Relaxed crystal structures

Ba3Nb2O8 (R-3m), relaxed in r2SCAN:
{"group": "R-3m", "cell": {"a": 5.679, "c": 29.709}, "sites": [["Ba", "3a", 0, 0, 0], ["Ba", "6c", 0, 0, 0.146], ["Nb", "6c", 0, 0, 0.4264], ["O", "6c", 0, 0, 0.363], ["O", "18h", 0.1632, 0.8368, 0.2154]]}

Pb2Pt3O8 (R-3m), relaxed in r2SCAN:
{"group": "R-3m", "cell": {"a": 6.273, "c": 16.95}, "sites": [["Pb", "6c", 0, 0, 0.3672], ["Pt", "9d", 0.5, 0, 0.5], ["O", "6c", 0, 0, 0.111], ["O", "18h", 0.1497, 0.8503, 0.2293]]}

Pb2Pt3O8 (C2/m), relaxed in r2SCAN:
{"group": "C2/m", "cell": {"a": 12.228, "b": 6.234, "c": 5.374, "beta": 110.43}, "sites": [["Pb", "4i", 0.6972, 0, 0.6548], ["Pt", "2c", 0, 0, 0.5], ["Pt", "4g", 0, 0.2511, 0], ["O", "8j", 0.0935, 0.2269, 0.3918], ["O", "4i", 0.0858, 0, 0.9008], ["O", "4i", 0.5917, 0, 0.9404]]}

Sr2Pt3O8 (C2/m), relaxed in r2SCAN:
{"group": "C2/m", "cell": {"a": 11.576, "b": 6.305, "c": 5.37, "beta": 110.24}, "sites": [["Sr", "4i", 0.7199, 0, 0.6638], ["Pt", "2c", 0, 0, 0.5], ["Pt", "4g", 0, 0.2529, 0], ["O", "8j", 0.1007, 0.2217, 0.3909], ["O", "4i", 0.091, 0, 0.9016], ["O", "4i", 0.5969, 0, 0.9455]]}

Zn2Pt3O8 (R-3m), relaxed in r2SCAN:
{"group": "R-3m", "cell": {"a": 6.178, "c": 13.62}, "sites": [["Zn", "6c", 0, 0, 0.3967], ["Pt", "9d", 0.5, 0, 0.5], ["O", "6c", 0, 0, 0.2393], ["O", "18h", 0.1567, 0.8433, 0.0909]]}

Zn2Ti3O8 (C2/m), relaxed in r2SCAN:
{"group": "C2/m", "cell": {"a": 10.192, "b": 5.997, "c": 5.074, "beta": 111.49}, "sites": [["Zn", "4i", 0.6843, 0, 0.6539], ["Ti", "2c", 0, 0, 0.5], ["Ti", "4g", 0, 0.2661, 0], ["O", "8j", 0.1062, 0.2319, 0.7573], ["O", "4i", 0.1112, 0, 0.2495], ["O", "4i", 0.6102, 0, 0.2256]]}

Zn2Mo3O8 (R3m), relaxed in r2SCAN:
{"group": "R3m", "cell": {"a": 5.77, "c": 15.631}, "sites": [["Zn", "3a", 0, 0, 0.64], ["Zn", "3a", 0, 0, 0.3872], ["Mo", "9b", 0.5183, 0.4817, 0.5089], ["O", "3a", 0, 0, 0.2667], ["O", "3a", 0, 0, 0.7681], ["O", "9b", 0.1699, 0.8301, 0.5727], ["O", "9b", 0.8238, 0.1762, 0.43]]}

Zn2Pt3O8 (P2/m), relaxed in r2SCAN:
{"group": "P2/m", "cell": {"a": 5.099, "b": 6.161, "c": 5.373, "beta": 115.52}, "sites": [["Zn", "2n", 0.3209, 0.5, 0.6486], ["Pt", "1c", 0, 0, 0.5], ["Pt", "2i", 0, 0.2488, 0], ["O", "4o", 0.2212, 0.2347, 0.7681], ["O", "2m", 0.2115, 0, 0.2521], ["O", "2n", 0.2389, 0.5, 0.2419]]}

Zn2Pt3O8 (C2/m), relaxed in r2SCAN:
{"group": "C2/m", "cell": {"a": 10.718, "b": 6.179, "c": 5.166, "beta": 114.26}, "sites": [["Zn", "4i", 0.7298, 0, 0.9258], ["Pt", "2c", 0, 0, 0.5], ["Pt", "4g", 0, 0.2535, 0], ["O", "8j", 0.1198, 0.2219, 0.7875], ["O", "4i", 0.1085, 0, 0.2469], ["O", "4i", 0.6187, 0, 0.2058]]}

Zn2Pt3O8 (P-1), relaxed in r2SCAN:
{"group": "P-1", "cell": {"a": 5.234, "b": 6.157, "c": 5.302, "alpha": 89.64, "beta": 102.24, "gamma": 113.49}, "sites": [["Zn", "2i", 0.3471, 0.6377, 0.5796], ["Pt", "1b", 0, 0, 0.5], ["Pt", "2i", 0.0039, 0.2523, -0.0002], ["O", "2i", 0.2419, 0.3149, 0.377], ["O", "2i", 0.2284, 0.8488, 0.3622], ["O", "2i", 0.2082, 0.068, 0.8766], ["O", "2i", 0.2189, 0.5765, 0.8979]]}
